Relaxed structures: amorphous SiO2/HfO2 with an oxide layer of 75% Ba and 25% Mo

Each slab has the added oxide between SiO2 below and HfO2 above. Learned potentials melted, quenched and relaxed it. DFT then relaxed only its middle, for up to 12 steps.

A slab (Ba6Hf24Mo2O108Si24), relaxed in r2SCAN:
164
Lattice="10.5 0 0 0 10.5 0 0 0 30" pbc="T T F"
O 6.974 1.133 5.294
O 1.548 0.157 5.519
O 4.211 0.313 5.475
O 9.504 0.503 5.484
O 8.792 3.213 5.484
Si 8.408 1.641 5.883
O 10.424 8.464 6.012
Si 5.689 0.572 6.145
O 9.564 5.928 6.133
Si 2.854 0.858 6.191
Si 0.152 10.073 6.178
O 3.076 2.492 6.266
Si 8.686 4.574 6.429
O 7.142 5.053 6.411
O 6.045 9.573 6.639
Si 9.586 7.378 6.91
O 4.683 4.481 7.028
O 8.088 7.968 7.009
O 5.433 1.809 7.182
Si 4.251 2.934 7.327
O 8.391 1.663 7.518
Si 5.97 5.375 7.475
O 5.741 6.997 7.554
Si 6.633 8.383 7.552
O 2.651 0.529 7.801
O 0.215 10.229 7.814
O 0.504 2.255 7.856
O 9.149 4.119 7.923
Si 9.465 2.589 8.32
Si 1.196 0.878 8.435
O 10.138 7.206 8.443
O 3.826 2.789 8.867
O 6.43 4.784 8.911
O 6.766 9.087 8.994
O 1.733 8.764 9.445
O 1.834 6.104 9.461
Si 0.897 7.448 9.455
O 1.659 1.163 9.965
Si 2.824 2.333 10.043
O 9.308 2.603 9.969
O 1.965 3.654 10.241
O 4.119 5.118 10.206
Si 5.691 4.817 10.361
Si 2.551 5.138 10.499
Si 6.779 9.663 10.501
O 6.143 0.677 10.573
O 9.087 5.114 11.027
O 0.198 7.317 10.952
O 8.309 9.706 11.035
O 5.894 3.354 11.063
O 3.791 1.764 11.212
O 6.206 6.056 11.258
Si 5.425 1.848 11.432
Si 9.275 3.484 11.369
O 5.94 8.713 11.504
Si 9.698 6.419 11.79
Ba 2.375 9.459 11.752
O 0.278 3.341 12.129
O 2.209 5.243 12.111
O 3.85 7.335 12.149
Si 5.449 7.274 12.133
Si 8.917 9.146 12.44
O 8.663 7.494 12.467
O 8.33 3.035 12.565
O 10.395 9.662 12.704
O 5.545 1.537 13.021
Si 1.01 4.529 12.98
O 10.396 5.742 13.112
O 5.896 6.909 13.637
O 7.997 9.826 13.632
Ba 10.016 1.371 13.948
O 3.287 0.212 14.066
Si 4.73 0.813 14.224
Ba 7.732 5.406 14.243
O 1.537 4.08 14.4
Ba 3.575 6.153 14.457
O 5.679 10.16 14.903
Si 7.26 9.785 15.077
O 4.709 1.957 15.452
O 7.329 8.329 15.725
O 9.95 6.178 15.794
O 1.786 7.715 15.765
O 7.941 0.451 16.008
O 6.812 3.551 16.206
O 10.023 9.206 16.294
O 0.156 1.47 16.54
Mo 0.207 7.572 16.532
O 5.426 6.185 16.623
Mo 5.364 2.92 16.88
Ba 0.95 3.843 16.931
O 3.913 4.025 16.878
Ba 3.547 9.813 16.925
Hf 9.358 0.413 17.426
Hf 6.687 7.476 17.405
O 5.499 1.406 17.925
O 8.51 7.03 17.924
O 3.384 7.376 18.076
O 5.86 9.069 18.24
Hf 4.26 5.635 18.271
O 0.625 7.228 18.253
O 5.73 3.78 18.764
O 2.275 5.058 18.809
O 9.47 9.463 18.893
O 9.936 4.865 19
O 9.122 1.655 19.169
O 2.354 2.036 19.2
O 2.139 9.508 19.168
O 5.934 6.566 19.259
Hf 9.295 6.785 19.679
Hf 2.266 7.64 19.713
Hf 5.745 1.603 19.945
Hf 9.256 3.529 20.2
Hf 5.812 8.861 20.219
O 4.478 0.068 20.256
Hf 2.504 3.763 20.271
O 7.066 0.164 20.369
Hf 2.357 0.488 20.434
O 4.109 5.196 20.387
Hf 6.123 4.83 20.49
O 8.058 5.358 20.523
Hf 9.13 10.341 20.533
O 7.75 8.101 20.736
O 7.262 2.89 20.781
O 0.482 7.496 20.768
O 4.012 7.979 20.796
O 4.185 2.624 20.876
O 0.605 3.155 20.869
O 0.485 0.395 20.97
O 2.314 4.034 22.437
O 5.825 4.032 22.44
O 9.322 4.034 22.44
O 2.318 9.282 22.432
O 5.826 9.282 22.434
O 9.321 9.283 22.433
O 2.316 1.505 22.632
O 5.822 1.504 22.629
O 9.319 1.506 22.635
O 2.32 6.754 22.633
O 5.818 6.752 22.629
O 9.318 6.753 22.633
Hf 0.568 2.621 22.924
Hf 4.069 2.619 22.916
Hf 7.571 2.623 22.922
Hf 0.568 7.868 22.915
Hf 4.07 7.869 22.917
Hf 7.569 7.87 22.915
Hf 2.318 0.03 24.019
Hf 5.821 0.033 24.019
Hf 9.319 0.03 24.02
Hf 2.317 5.282 24.024
Hf 5.819 5.285 24.023
Hf 9.318 5.283 24.026
O 0.568 1.176 24.45
O 4.069 1.178 24.442
O 7.568 1.18 24.449
O 0.571 3.987 24.4
O 4.066 3.987 24.388
O 7.574 3.988 24.398
O 0.567 6.43 24.447
O 4.07 6.43 24.45
O 7.565 6.431 24.447
O 0.571 9.233 24.389
O 4.07 9.237 24.388
O 7.572 9.237 24.39

A slab (Ba6Hf24Mo2O108Si24), relaxed in r2SCAN:
164
Lattice="10.5 0 0 0 10.5 0 0 0 30" pbc="T T F"
O 3.003 5.303 5.228
O 2.218 7.992 5.261
O 0.328 6.162 5.461
O 0.389 10.054 5.498
O 3.007 0.001 5.79
O 3.948 2.685 5.781
Si 1.937 6.441 5.766
O 8.006 0.011 5.919
O 5.602 4.932 6.008
O 9.13 8.247 5.987
Si 1.809 9.397 6.023
Si 4.059 4.326 6.074
O 8.254 5.712 6.225
Si 9.542 6.713 6.339
Si 9.46 9.825 6.282
Si 3.913 1.186 6.5
O 5.473 0.71 6.656
Si 6.841 5.403 7.005
Si 6.946 0.243 7.162
O 2.064 6.485 7.391
O 3.537 4.511 7.554
O 1.465 8.93 7.586
O 6.519 6.773 7.828
O 9.767 10.467 7.772
O 3.166 1.264 7.945
O 10.076 6.903 7.865
O 6.835 9.361 8.032
O 7.665 1.368 8.113
O 7.048 4.171 8.06
Si 1.074 7.456 8.226
Si 9.141 1.09 8.788
Si 6.793 7.977 8.887
O 10.055 2.446 9.024
Si 3.484 4.336 9.144
O 3.629 9.64 9.386
Si 3.021 0.65 9.473
O 2.214 3.339 9.457
Si 6.591 4.063 9.599
O 4.969 3.931 9.659
O 0.973 7.381 9.839
O 5.461 7.876 9.809
Si 0.64 3.257 9.901
O 3.179 5.723 9.913
O 7.983 7.815 9.971
O 1.509 0.5 10.051
O 0.164 4.796 10.054
O 9.37 0.487 10.303
O 7.287 5.364 10.264
O 7.199 2.831 10.431
Si 4.398 8.817 10.539
O 3.975 1.4 10.579
Si 0.402 6.204 10.813
Si 7.908 6.603 11.071
Si 0.28 0.785 11.151
O 0.542 2.458 11.321
Si 3.151 6.32 11.421
O 3.349 7.918 11.387
O 9.474 6.463 11.56
O 5.127 9.794 11.594
O 1.598 6.015 11.929
Si 4.647 0.815 11.972
Si 7.078 2.784 12.065
O 4.325 5.692 12.303
O 6.038 1.568 12.401
O 6.913 6.732 12.351
O 0.273 0.142 12.588
O 6.29 4.119 12.581
O 8.448 2.585 12.804
Si 5.835 5.631 12.996
O 3.684 0.888 13.218
Ba 0.098 3.76 13.624
Ba 8.376 0.591 14.437
O 5.678 5.762 14.547
O 2.306 5.107 14.563
Ba 1.93 10.077 14.557
Ba 4.225 3.064 14.663
O 1.737 2.226 15.088
O 9.454 8.667 15.097
O 9.463 2.597 15.646
O 6.171 1.873 15.908
O 2.841 7.425 15.926
O 0.41 6.591 16.116
Mo 2.337 5.742 16.169
O 8.016 6.598 16.28
Ba 5.491 7.623 16.287
Mo 9.465 7.561 16.429
Hf 0.549 2.213 16.643
O 3.919 5 16.748
O 7.166 10.015 16.711
O 0.574 0.187 16.78
Si 5.957 0.632 16.873
O 4.501 10.398 16.92
O 1.25 4.323 16.979
Ba 7.74 4.132 17.548
O 9.399 8.582 17.965
O 10.102 2.993 18.407
O 6.239 0.994 18.494
O 5.745 6.258 18.513
O 9.638 5.828 18.598
O 2.327 6.14 18.574
O 2.44 8.851 18.56
O 2.322 0.885 18.662
Hf 0.71 10.025 18.721
O 9.372 0.534 18.812
Hf 4.18 4.977 18.845
O 5.819 8.932 18.804
Hf 7.707 9.902 18.827
Hf 0.765 4.622 19.039
Hf 4.037 9.993 18.973
O 5.365 3.446 19.062
O 2.672 3.646 19.258
O 7.836 3.134 20.062
O 0.473 8.422 20.084
O 7.846 8.408 20.13
Hf 9.476 2.039 20.194
Hf 6.161 2.101 20.248
Hf 9.357 7.033 20.176
Hf 2.305 7.442 20.152
Hf 5.958 7.352 20.186
Hf 2.272 2.027 20.297
O 4.196 0.943 20.548
O 4.06 8.511 20.453
O 0.703 0.639 20.625
O 0.598 3.237 20.634
O 4.165 5.93 20.642
O 7.593 0.594 20.655
O 0.719 5.946 20.691
O 7.613 6.016 20.71
O 2.413 1.847 22.337
O 5.91 1.848 22.333
O 9.411 1.849 22.334
O 2.413 7.095 22.32
O 5.917 7.098 22.319
O 9.42 7.095 22.318
O 2.417 4.565 22.52
O 5.915 4.568 22.512
O 9.415 4.567 22.518
O 2.415 9.82 22.524
O 5.913 9.822 22.528
O 9.416 9.821 22.522
Hf 0.665 0.436 22.816
Hf 4.164 0.437 22.82
Hf 7.665 0.437 22.817
Hf 0.666 5.683 22.8
Hf 4.165 5.684 22.799
Hf 7.665 5.686 22.798
Hf 2.415 3.1 23.918
Hf 5.914 3.103 23.913
Hf 9.413 3.101 23.916
Hf 2.414 8.344 23.908
Hf 5.915 8.346 23.91
Hf 9.417 8.344 23.906
O 0.66 1.802 24.291
O 4.166 1.805 24.294
O 7.663 1.807 24.289
O 0.665 4.245 24.334
O 4.166 4.249 24.334
O 7.662 4.251 24.332
O 0.665 7.046 24.276
O 4.168 7.052 24.271
O 7.668 7.053 24.271
O 0.665 9.489 24.338
O 4.162 9.492 24.343
O 7.668 9.493 24.338

A slab (Ba6Hf24Mo2O108Si24), relaxed in r2SCAN:
164
Lattice="10.5 0 0 0 10.5 0 0 0 30" pbc="T T F"
O 2.867 2.865 5.341
O 5.545 3.432 5.308
O 0.218 3.483 5.303
O 0.972 0.906 5.439
O 7.656 1.917 5.377
O 0.403 8.743 5.496
O 8.999 10.304 5.496
O 10.279 6.094 5.614
O 8.203 4.44 5.712
Si 1.363 2.436 5.83
Si 7.058 3.302 5.924
O 2.228 7.192 6.026
Si 0.024 10.211 6.018
Si 9.795 4.607 6.063
Si 7.805 0.562 6.241
Si 4.264 2.882 6.187
Si 0.621 7.326 6.237
O 6.435 10.212 6.237
O 4.045 9.175 6.486
O 4.459 1.349 6.716
Si 3.308 7.849 7.035
Si 5.028 10.358 7.019
O 4.31 6.599 7.325
O 4.238 3.925 7.445
O 1.403 2.57 7.451
O 6.815 3.069 7.495
O 10.083 4.404 7.675
O 0.079 10.281 7.655
O 8.265 0.832 7.786
O 0.199 7.421 7.821
O 2.075 5.135 7.856
Si 3.682 5.298 8.078
Si 1.043 3.939 8.251
O 2.537 8.238 8.424
O 5.268 10.115 8.599
Si 9.358 0.05 8.707
Si 6.878 3.506 9.047
Si 1.176 7.736 9.116
O 6.576 5.084 9.219
O 8.634 9.253 9.381
O 8.375 3.253 9.629
O 4.121 5.515 9.617
O 1.119 3.631 9.801
O 5.839 7.694 9.774
O 9.767 1.034 9.942
O 5.922 2.464 9.9
Si 5.257 9.239 9.985
Si 5.611 6.082 10.111
O 0.459 8.818 10.13
O 1.455 6.567 10.211
Si 8.948 2.22 10.706
Si 9.419 8.623 10.65
O 3.897 9.15 10.779
O 6.264 10.283 10.832
Si 6.165 1.402 11.123
O 8.954 7.123 11.183
Si 1.022 3.462 11.382
O 7.734 1.682 11.639
O 9.972 2.981 11.703
O 5.821 5.815 11.666
Si 1.813 6.361 11.787
O 1.993 2.454 12.097
O 9.098 9.263 12.143
O 1.145 4.9 12.161
O 3.331 6.349 12.203
O 5.206 1.606 12.385
Ba 2.763 10.427 12.457
Si 8.546 7.746 12.678
O 1.131 7.475 12.783
Hf 5.014 7.177 13.096
O 7.031 7.873 13.105
Ba 4.063 3.856 13.31
O 4.47 8.991 13.82
Ba 6.816 10.365 13.8
O 9.398 7.233 13.975
Ba 0.109 2.765 14.329
Si 0.491 7.482 14.284
O 4.841 6.043 14.548
O 9.341 0.508 14.56
O 0.767 9.031 14.8
O 2.63 2.322 14.975
O 1.063 6.421 15.357
Si 10.306 10.193 15.53
Ba 3.646 8.821 16.235
O 6.532 8.862 16.236
O 0.749 0.695 16.345
O 9.348 9.217 16.492
O 0.639 3.642 16.702
Hf 2.215 2.14 16.819
Hf 1.635 5.434 17.105
O 3.158 4.001 17.336
Mo 7.866 8.519 17.289
O 3.442 0.674 17.458
O 7.998 6.829 17.498
O 2.983 6.805 17.653
Ba 8.981 3.984 18.299
O 0.391 5.73 18.628
O 7.514 9.457 18.821
O 7.761 1.575 18.86
O 5.091 2.143 19.118
O 5.159 5.64 19.112
O 2.425 9.097 19.094
O 10.001 9.525 19.115
O 10.214 1.745 19.157
Hf 3.987 3.914 19.207
O 4.906 8.99 19.164
Hf 3.663 0.306 19.43
O 2.49 2.396 19.394
Hf 3.61 7.301 19.504
Mo 8.946 0.409 19.625
O 2.699 5.208 19.998
O 7.432 3.934 20.366
O 7.403 7.293 20.479
Hf 6.379 2.159 20.605
Hf 0.871 5.793 20.64
Hf 6.328 8.956 20.637
Hf 1.015 9.08 20.599
Hf 1.017 2.052 20.678
Hf 6.377 5.636 20.707
O 2.184 0.334 20.868
O 2.183 7.43 20.904
O 7.674 0.264 20.986
O 0.086 3.892 21.036
O 5.068 0.368 21.055
O 4.979 3.791 21.137
O 10.236 7.425 21.127
O 10.182 0.412 21.181
O 4.961 7.356 21.173
O 0.921 2.121 22.784
O 6.17 2.12 22.782
O 0.923 5.622 22.785
O 6.173 5.622 22.785
O 0.922 9.12 22.784
O 6.172 9.12 22.785
O 3.643 2.119 22.979
O 8.894 2.118 22.978
O 3.643 5.617 22.98
O 8.894 5.617 22.98
O 3.644 9.116 22.98
O 8.893 9.118 22.98
Hf 4.757 0.368 23.267
Hf 10.007 0.368 23.267
Hf 4.757 3.867 23.267
Hf 10.009 3.867 23.268
Hf 4.758 7.367 23.269
Hf 10.008 7.369 23.268
Hf 2.172 2.116 24.368
Hf 7.421 2.116 24.368
Hf 2.172 5.616 24.37
Hf 7.422 5.616 24.369
Hf 2.172 9.115 24.369
Hf 7.422 9.116 24.368
O 0.876 0.37 24.741
O 6.125 0.371 24.741
O 0.875 3.87 24.742
O 6.126 3.87 24.74
O 0.875 7.372 24.744
O 6.125 7.37 24.743
O 3.317 0.366 24.79
O 8.567 0.366 24.791
O 3.318 3.866 24.793
O 8.568 3.866 24.792
O 3.316 7.364 24.792
O 8.566 7.365 24.792

A slab (Ba6Hf24Mo2O108Si24), relaxed in r2SCAN:
164
Lattice="10.5 0 0 0 10.5 0 0 0 30" pbc="T T F"
O 1.528 5.65 5.277
O 10.086 7.745 5.376
O 4.692 8.739 5.417
O 2.846 0.21 5.525
O 2.357 2.89 5.478
O 7.409 8.107 5.464
O 0.362 1.265 5.552
O 3.949 4.829 5.902
O 2.122 8.178 5.896
O 8.904 10.155 5.946
Si 1.901 1.433 6.04
Si 2.369 4.428 6.031
Si 0.961 7.053 5.958
Si 8.849 8.543 6.097
Si 3.306 9.261 6.124
O 8.444 2.309 6.177
O 6.804 4.389 6.19
Si 5.981 8.136 6.228
Si 9.491 1.085 6.397
Si 5.364 5.053 6.671
O 5.612 6.641 6.711
Si 8.04 3.655 7.001
O 9.398 4.539 7.253
O 1.598 4.3 7.487
O 0.579 6.617 7.475
O 6.166 9.104 7.535
O 1.927 1.31 7.673
O 8.875 8.168 7.671
O 3.611 9.394 7.723
O 9.86 1.13 7.984
Si 0.256 5.11 7.99
O 5.057 4.369 8.102
O 7.438 3.297 8.478
Si 4.966 9.235 8.614
Si 0.757 1.27 8.789
Si 6.052 3.722 9.171
Si 8.918 8.167 9.277
O 4.87 7.829 9.446
O 0.539 2.687 9.603
O 0.062 5.231 9.581
O 5.201 10.35 9.753
O 5.273 2.52 9.899
O 8.078 6.885 9.888
O 10.418 8.136 9.892
O 8.238 9.476 9.966
O 1.241 0.551 10.152
O 6.28 4.866 10.275
O 2.446 7.922 10.362
Si 3.97 7.72 10.787
Si 1.213 2.159 11.035
O 2.805 2.636 11.072
Si 1.005 7.945 11.071
Si 4.383 2.504 11.242
Si 0.097 5.115 11.192
Si 5.236 10.236 11.391
O 4.213 6.263 11.451
Si 8.044 6.568 11.492
Si 5.463 5.26 11.616
Si 8.172 9.541 11.598
O 0.684 3.75 11.815
O 9.079 5.351 11.809
O 0.871 6.451 11.751
O 4.388 8.919 11.8
O 4.645 1.107 12.003
O 6.721 10.098 11.984
O 4.822 3.841 12.128
O 9.259 0.022 12.236
O 8.403 8.011 12.174
O 6.705 6.069 12.319
O 0.946 9.048 12.253
O 0.958 1.363 12.491
Si 0.264 10.418 12.895
Ba 2.457 3.534 13.924
O 5.903 2.555 14.187
O 5.188 5.568 14.438
O 0.193 10.232 14.47
O 5.096 8.305 14.665
Ba 7.694 4.559 14.757
O 3.469 1.316 15.199
Mo 5.287 1.757 15.598
Mo 5.414 6.905 15.572
O 5.96 0.157 15.725
Ba 1.38 8.206 15.682
O 0.81 2.639 15.903
O 2.084 5.21 16.016
O 9.871 6.092 15.988
Ba 9.092 0.907 16.226
O 7.161 7.11 16.183
O 6.62 2.41 16.764
O 4.023 2.922 16.778
O 4.031 7.001 16.753
Hf 0.406 4.466 16.939
Hf 2.328 1.708 16.965
O 8.873 3.8 17.041
O 5.712 4.928 16.996
O 2.17 10.155 17.177
Hf 3.71 4.875 17.312
O 9.473 8.861 17.304
Hf 8.871 6.954 17.496
O 1.806 3.482 18.146
Ba 5.316 9.481 18.106
Hf 7.076 3.831 18.179
O 0.061 5.982 18.513
O 0.254 0.677 18.653
O 3.519 1.071 18.721
O 7.592 5.75 18.665
O 7.603 0.26 18.772
O 3.75 5.436 19.122
Hf 9.359 9.802 19.243
Hf 2.014 10.058 19.254
O 3.231 8.504 19.499
O 5.703 2.783 19.593
O 8.71 7.887 19.604
O 8.272 3.02 19.668
O 5.786 7.869 19.942
O 0.566 8.796 19.982
Ba 0.234 2.914 20.311
Hf 7.326 1.473 20.375
Hf 4.131 1.822 20.449
Hf 0.248 6.835 20.392
Hf 3.993 6.86 20.419
Hf 7.257 6.647 20.458
O 5.498 0.517 20.913
O 2.292 0.754 20.902
O 9.011 0.443 20.956
O 5.615 5.608 21.043
O 9.172 5.735 21.024
O 1.995 6.025 20.956
O 0.345 1.772 22.607
O 3.846 1.771 22.609
O 7.349 1.773 22.608
O 0.348 7.02 22.606
O 3.847 7.021 22.604
O 7.347 7.023 22.606
O 0.351 4.495 22.803
O 3.849 4.494 22.803
O 7.349 4.496 22.802
O 0.353 9.746 22.804
O 3.849 9.744 22.804
O 7.349 9.746 22.803
Hf 2.102 0.359 23.094
Hf 5.599 0.36 23.093
Hf 9.101 0.359 23.091
Hf 2.1 5.609 23.09
Hf 5.599 5.61 23.09
Hf 9.1 5.609 23.089
Hf 0.35 3.023 24.192
Hf 3.85 3.024 24.193
Hf 7.35 3.024 24.191
Hf 0.351 8.273 24.191
Hf 3.849 8.272 24.191
Hf 7.348 8.274 24.19
O 2.097 1.731 24.563
O 5.599 1.731 24.563
O 9.1 1.727 24.563
O 2.1 4.172 24.62
O 5.6 4.171 24.617
O 9.1 4.169 24.614
O 2.102 6.98 24.56
O 5.598 6.98 24.561
O 9.098 6.978 24.561
O 2.1 9.421 24.622
O 5.599 9.421 24.619
O 9.1 9.418 24.614

A slab (Ba6Hf24Mo2O108Si24), relaxed in r2SCAN:
164
Lattice="10.5 0 0 0 10.5 0 0 0 30" pbc="T T F"
O 2.196 9.582 5.157
O 3.457 1.497 5.296
O 4.907 9.695 5.315
O 2.229 6.995 5.442
O 3.56 4.339 5.539
O 10.252 8.343 5.672
Si 3.481 10.419 5.727
Si 1.383 8.343 5.875
O 7.583 8.795 5.927
Si 3.714 2.834 6.226
Si 2.72 5.62 6.205
O 10.402 2.577 6.437
Si 6.082 9.27 6.392
O 9.355 0.16 6.512
O 1.267 4.969 6.526
Si 9.071 9.065 6.583
O 5.261 2.635 6.746
O 6.335 0.138 7.207
Si 0.986 3.529 7.2
Si 9.438 1.567 7.293
O 2.467 2.821 7.323
O 5.471 8.047 7.255
O 7.912 2.169 7.445
O 3.37 10.364 7.367
O 3.667 6.087 7.452
O 1.453 8.596 7.481
Si 6.341 1.71 7.562
O 9.073 8.654 8.171
Si 4.519 7.212 8.264
Si 2.511 9.425 8.385
O 0.241 3.894 8.574
O 10.253 1.353 8.687
O 9.43 6.233 8.912
O 3.45 8.221 8.975
O 5.977 1.931 9.148
O 7.221 7.158 9.287
Si 8.754 7.614 9.322
O 4.965 6.292 9.496
O 1.64 10.15 9.503
Si 10.437 5.153 9.563
O 6.784 4.391 9.709
Si 0.532 0.761 9.989
Si 6.438 5.958 9.996
Si 5.946 3.093 10.252
O 1.168 6.037 10.271
O 4.389 3.571 10.48
O 9.264 8.143 10.742
O 7.302 10.02 10.835
O 1.471 1.7 10.945
O 10.002 0.044 10.984
O 10.047 4.504 11.043
Si 8.697 9.598 11.42
O 6.546 6.184 11.569
O 6.457 2.615 11.74
Si 0.837 5.282 11.743
Si 3.653 3.779 11.899
O 2.178 4.397 11.984
O 3.149 10.319 12.071
Si 2.352 1.181 12.265
Ba 1.242 8.572 12.292
O 3.443 2.357 12.634
Ba 5.739 10.255 12.741
O 4.563 4.819 12.796
Si 6 5.607 12.958
O 0.598 6.145 13.047
O 8.771 9.336 12.984
Si 6.844 2.942 13.324
O 1.294 1.022 13.498
O 7.107 4.545 13.477
O 8.156 2.073 13.694
O 5.92 6.917 13.844
O 5.707 2.483 14.352
Ba 8.838 7.525 14.661
O 0.67 9.227 14.778
Si 0.781 0.321 14.887
O 3.314 7.616 14.867
Ba 2.622 4.911 14.971
O 6.061 8.949 15.073
O 9.897 1.035 15.306
Si 8.508 1.792 15.278
Mo 4.932 7.453 15.512
O 7.352 0.944 16.038
O 5.066 5.774 15.962
O 1.783 0.685 16.126
O 8.474 3.205 16.072
Hf 5.442 2.301 16.439
O 3.614 2.97 16.404
O 1.075 3.803 16.516
O 4.908 0.535 16.821
O 8.146 8.579 16.875
Hf 6.538 9.776 16.893
O 9.458 5.995 17.17
O 4.901 8.246 17.184
Hf 9.827 4.003 17.302
Ba 1.738 8.798 17.298
Hf 2.02 2.164 17.451
O 2.469 6.211 17.556
O 0.129 2.105 18.231
O 5.83 2.842 18.374
Hf 8.707 7.359 18.453
O 6.774 6.995 18.834
O 2.9 3.766 18.931
O 10.117 8.759 18.92
O 6.457 9.708 18.965
O 2.864 1.205 19.058
Mo 2.775 5.535 19.134
O 9.697 4.12 19.25
O 3.291 8.948 19.334
Hf 5.161 8.105 19.366
Hf 4.469 2.356 19.729
O 4.307 6.188 19.729
O 1.436 6.013 20.161
Hf 10.107 2.23 20.258
O 9.068 6.491 20.268
Ba 6.763 4.925 20.389
O 8.647 0.744 20.478
O 0.895 0.631 20.576
O 4.874 0.685 20.746
Hf 2.814 10.245 20.729
Hf 10.104 9.55 20.754
Hf 6.836 10.294 20.905
Hf 10.213 5.085 20.968
O 0.987 3.39 21.181
O 4.863 3.426 21.238
O 5.302 8.656 21.223
O 8.737 3.501 21.337
O 1.42 8.788 21.305
O 8.249 8.854 21.287
O 3.155 4.734 22.946
O 6.657 4.736 22.945
O 10.156 4.735 22.945
O 3.152 9.982 22.927
O 6.654 9.983 22.929
O 10.155 9.983 22.927
O 3.16 2.209 23.135
O 6.659 2.212 23.137
O 10.157 2.212 23.136
O 3.157 7.457 23.13
O 6.656 7.457 23.129
O 10.156 7.457 23.128
Hf 1.409 3.326 23.431
Hf 4.908 3.326 23.432
Hf 8.407 3.328 23.431
Hf 1.407 8.575 23.412
Hf 4.907 8.574 23.411
Hf 8.407 8.573 23.412
Hf 3.158 0.736 24.515
Hf 6.659 0.737 24.516
Hf 10.158 0.737 24.515
Hf 3.156 5.994 24.526
Hf 6.656 5.994 24.526
Hf 10.156 5.993 24.525
O 1.405 4.702 24.9
O 4.906 4.702 24.9
O 8.405 4.702 24.901
O 1.405 7.143 24.945
O 4.906 7.144 24.947
O 8.406 7.143 24.947
O 1.408 9.949 24.88
O 4.905 9.948 24.878
O 8.41 9.947 24.88
O 1.408 1.887 24.951
O 4.91 1.886 24.954
O 8.408 1.886 24.953

A slab (Ba6Hf24Mo2O108Si24), relaxed in r2SCAN:
164
Lattice="10.5 0 0 0 10.5 0 0 0 30" pbc="T T F"
O 2.8 1.732 5.162
O 3.78 4.45 5.255
O 2.109 9.531 5.395
O 5.702 6.305 5.51
O 2.849 6.98 5.587
Si 3.501 2.99 5.944
Si 4.111 5.93 5.906
O 8.087 7.658 5.981
Si 2.239 0.499 6.093
Si 1.842 8.138 6.236
O 0.204 7.961 6.293
O 4.866 2.257 6.434
O 8.111 5.045 6.383
Si 7.133 6.383 6.382
O 0.777 1.049 6.52
O 9.102 10.183 6.498
O 8.94 2.442 6.807
Si 9.228 8.556 6.75
Si 9.775 1.052 7.107
O 2.535 3.349 7.209
O 3.264 0.193 7.374
Si 8.142 3.76 7.408
O 4.159 5.885 7.53
O 6.579 3.515 7.686
O 2.259 8.384 7.805
Si 5.511 2.351 7.909
O 6.653 6.576 7.925
O 4.837 8.443 7.939
O 8.918 8.432 8.341
Si 3.508 9.333 8.268
Si 5.133 6.892 8.373
O 6.283 1.079 8.554
O 9.939 0.973 8.727
Si 2.794 3.078 8.778
O 8.663 4.085 8.919
O 4.367 2.756 8.978
O 1.782 1.957 9.313
O 2.517 4.407 9.68
O 3.399 9.663 9.847
Si 0.334 1.612 9.923
O 4.766 6.681 9.888
Si 8.547 8.464 9.904
Si 6.842 0.729 10.084
O 7.899 9.942 10.129
Si 8.604 3.451 10.39
O 7.54 7.258 10.396
O 7.627 2.155 10.555
O 10.117 2.897 10.639
O 9.88 8.026 10.752
O 0.562 0.52 11.069
O 5.7 0.491 11.132
Si 2.257 4.815 11.22
O 0.852 5.673 11.186
O 1.873 8.076 11.242
O 8.125 4.703 11.331
Si 3.091 9.13 11.338
Si 4.614 6.718 11.474
Si 0.546 7.237 11.533
Si 7.49 6.181 11.616
O 3.348 5.833 11.88
O 4.328 8.25 11.969
O 2.483 3.5 12.133
O 5.941 6.054 12.088
O 2.596 10.214 12.447
Si 1.098 0.425 12.591
O 8.187 6.849 12.906
Ba 5.969 1.563 13.248
O 0.253 7.195 13.159
O 1.266 1.774 13.432
O 10.482 10.06 13.362
Si 2.333 2.997 13.706
Si 9.356 7.024 14
O 6.952 3.912 14.082
O 7.806 10.449 14.286
O 3.605 2.148 14.382
O 1.903 4.179 14.655
O 9.325 5.575 14.821
Ba 2.276 7.882 14.963
Mo 9.459 10.495 14.97
O 9.133 8.159 15.068
O 9.764 1.658 15.237
Mo 7.67 4.831 15.353
O 3.888 9.622 15.583
O 0.63 9.631 15.813
O 6.488 6.004 15.947
Hf 3.433 0.946 16.073
Ba 6.62 8.827 16.416
O 8.147 3.723 16.586
O 8.773 10.113 16.707
Ba 0.557 3.89 16.753
O 5.007 1.213 17.18
O 1.995 1.535 17.265
Hf 10.216 8.692 17.336
O 1.163 7.258 17.502
O 8.701 7.448 17.748
Ba 4.915 5.767 18.322
Ba 8.21 1.552 18.383
O 0.003 2.542 18.873
O 2.619 4.73 18.862
O 0.007 10.044 18.85
O 6.511 9.991 18.872
O 7.099 4.724 18.97
O 3.062 10.135 19.021
Hf 4.869 0.752 19.166
O 10.169 5.343 19.164
Hf 1.537 1.256 19.292
Hf 1.519 6.379 19.349
Hf 8.278 6.332 19.386
O 3.404 2.129 19.645
O 6.446 7.324 19.643
O 3.364 7.31 19.664
O 6.047 2.152 19.858
Hf 10.179 3.754 20.594
O 1.085 7.943 20.563
O 8.717 7.941 20.555
Hf 2.967 8.971 20.628
Hf 6.833 9.024 20.593
O 8.536 2.691 20.714
Hf 3.012 3.819 20.67
Hf 6.822 3.755 20.708
Hf 10.108 9.344 20.739
O 1.348 2.605 20.935
O 4.879 4.683 21.007
O 4.893 9.979 21.004
O 1.421 10.439 21.108
O 8.372 10.376 21.124
O 1.456 5.188 21.151
O 8.418 5.209 21.188
O 3.16 3.92 22.793
O 6.66 3.919 22.795
O 10.159 3.921 22.797
O 3.16 9.169 22.794
O 6.659 9.169 22.795
O 10.158 9.171 22.793
O 3.16 1.196 22.989
O 6.66 1.197 22.991
O 10.159 1.197 22.991
O 3.16 6.447 22.991
O 6.661 6.446 22.991
O 10.161 6.448 22.987
Hf 1.409 0.084 23.276
Hf 4.91 0.084 23.278
Hf 8.409 0.085 23.278
Hf 1.409 5.335 23.279
Hf 4.91 5.334 23.279
Hf 8.41 5.334 23.278
Hf 3.16 2.67 24.377
Hf 6.66 2.671 24.379
Hf 10.16 2.67 24.379
Hf 3.16 7.92 24.378
Hf 6.661 7.919 24.378
Hf 10.16 7.919 24.377
O 1.408 9.215 24.749
O 1.409 1.523 24.801
O 4.91 1.524 24.803
O 8.41 1.526 24.803
O 1.413 3.964 24.751
O 4.906 3.965 24.752
O 8.406 3.966 24.753
O 1.409 6.774 24.803
O 4.911 6.774 24.803
O 8.412 6.773 24.803
O 4.909 9.214 24.751
O 8.408 9.214 24.751
